Relaxed structures: Fm-3m BaTe(100) on Ibam Ba2ZnBi2(010)

2 cells of BaTe(100) on 1 of Ba2ZnBi2(010), with [010] along [001]; the film is strained by +4.0% and +1.1% in the plane and −0.5% along its normal. The learned potential PET-MAD placed the film on the substrate, for up to three pairs of terminations. DFT then relaxed up to 6 Å on each side of the interface, with the rest of the substrate held and the rest of the film rigid, and the same atoms of each slab alone.

The interface (28 Ba, 16 Bi, 12 Te and 8 Zn atoms), relaxed in r2SCAN+rVV10:
64
Lattice="7.094 0 0 0 7.3039 0 0 0 60.48" pbc="T T F"
Ba 0.004 1.566 7.093
Ba 3.545 5.75 7.09
Bi 3.55 2.147 7.345
Bi 7.093 5.175 7.346
Zn 1.774 3.661 9.003
Zn 5.32 3.657 9.001
Bi 0.003 2.123 10.598
Bi 3.547 5.183 10.599
Ba 3.547 1.513 10.953
Ba 0 5.791 10.953
Ba 0 2.139 14.251
Ba 3.547 5.165 14.251
Bi 3.547 1.528 14.576
Bi 0 5.776 14.576
Zn 1.774 0 16.199
Zn 5.321 0 16.199
Bi 0 1.528 17.822
Bi 3.547 5.776 17.822
Ba 3.547 2.139 18.147
Ba 0 5.165 18.147
Ba 0 1.513 21.445
Ba 3.547 5.791 21.445
Bi 3.547 2.124 21.77
Bi 0 5.179 21.77
Zn 1.774 3.652 23.393
Zn 5.321 3.652 23.393
Bi 0 2.124 25.016
Bi 3.547 5.179 25.016
Ba 3.547 1.513 25.34
Ba 0 5.791 25.34
Ba 7.088 2.132 28.662
Ba 3.542 5.164 28.662
Bi 3.541 1.497 28.964
Bi 7.088 5.799 28.965
Zn 1.768 7.3 30.6
Zn 5.314 7.301 30.6
Bi 7.088 1.544 32.24
Bi 3.541 5.751 32.238
Ba 3.54 2.08 32.512
Ba 7.088 5.217 32.513
Ba 7.086 1.747 35.929
Ba 3.539 5.555 35.929
Te 3.539 1.896 35.977
Te 7.086 5.407 35.977
Ba 3.538 1.839 39.444
Te 7.085 1.806 39.441
Te 3.538 5.494 39.441
Ba 7.085 5.461 39.443
Te 3.537 1.822 42.935
Ba 7.084 1.822 42.935
Ba 3.537 5.474 42.935
Te 7.084 5.474 42.935
Ba 3.537 1.822 46.428
Te 7.084 1.822 46.428
Te 3.537 5.474 46.428
Ba 7.084 5.474 46.428
Te 3.539 1.823 49.908
Ba 7.088 1.826 49.932
Ba 3.541 5.478 49.932
Te 7.086 5.475 49.908
Ba 3.538 1.823 53.305
Ba 7.085 5.475 53.305
Te 7.085 1.824 53.389
Te 3.539 5.476 53.389

The strained slab of Fm-3m BaTe(100) alone (12 Ba and 12 Te atoms), relaxed in r2SCAN+rVV10:
24
Lattice="7.094 0 0 0 7.3039 0 0 0 30.72" pbc="T T F"
Te 3.535 1.822 6.654
Ba 7.081 1.819 6.736
Ba 3.534 5.471 6.736
Te 7.082 5.474 6.654
Ba 3.533 1.819 10.108
Te 7.08 1.821 10.133
Te 3.533 5.473 10.133
Ba 7.08 5.471 10.108
Te 3.533 1.819 13.613
Ba 7.08 1.819 13.613
Ba 3.533 5.471 13.613
Te 7.08 5.471 13.613
Ba 3.533 1.819 17.106
Te 7.08 1.819 17.106
Te 3.533 5.471 17.106
Ba 7.08 5.471 17.106
Te 3.535 1.82 20.586
Ba 7.084 1.823 20.61
Ba 3.537 5.475 20.61
Te 7.082 5.472 20.586
Ba 3.534 1.82 23.983
Ba 7.081 5.472 23.983
Te 7.082 1.821 24.066
Te 3.535 5.473 24.066
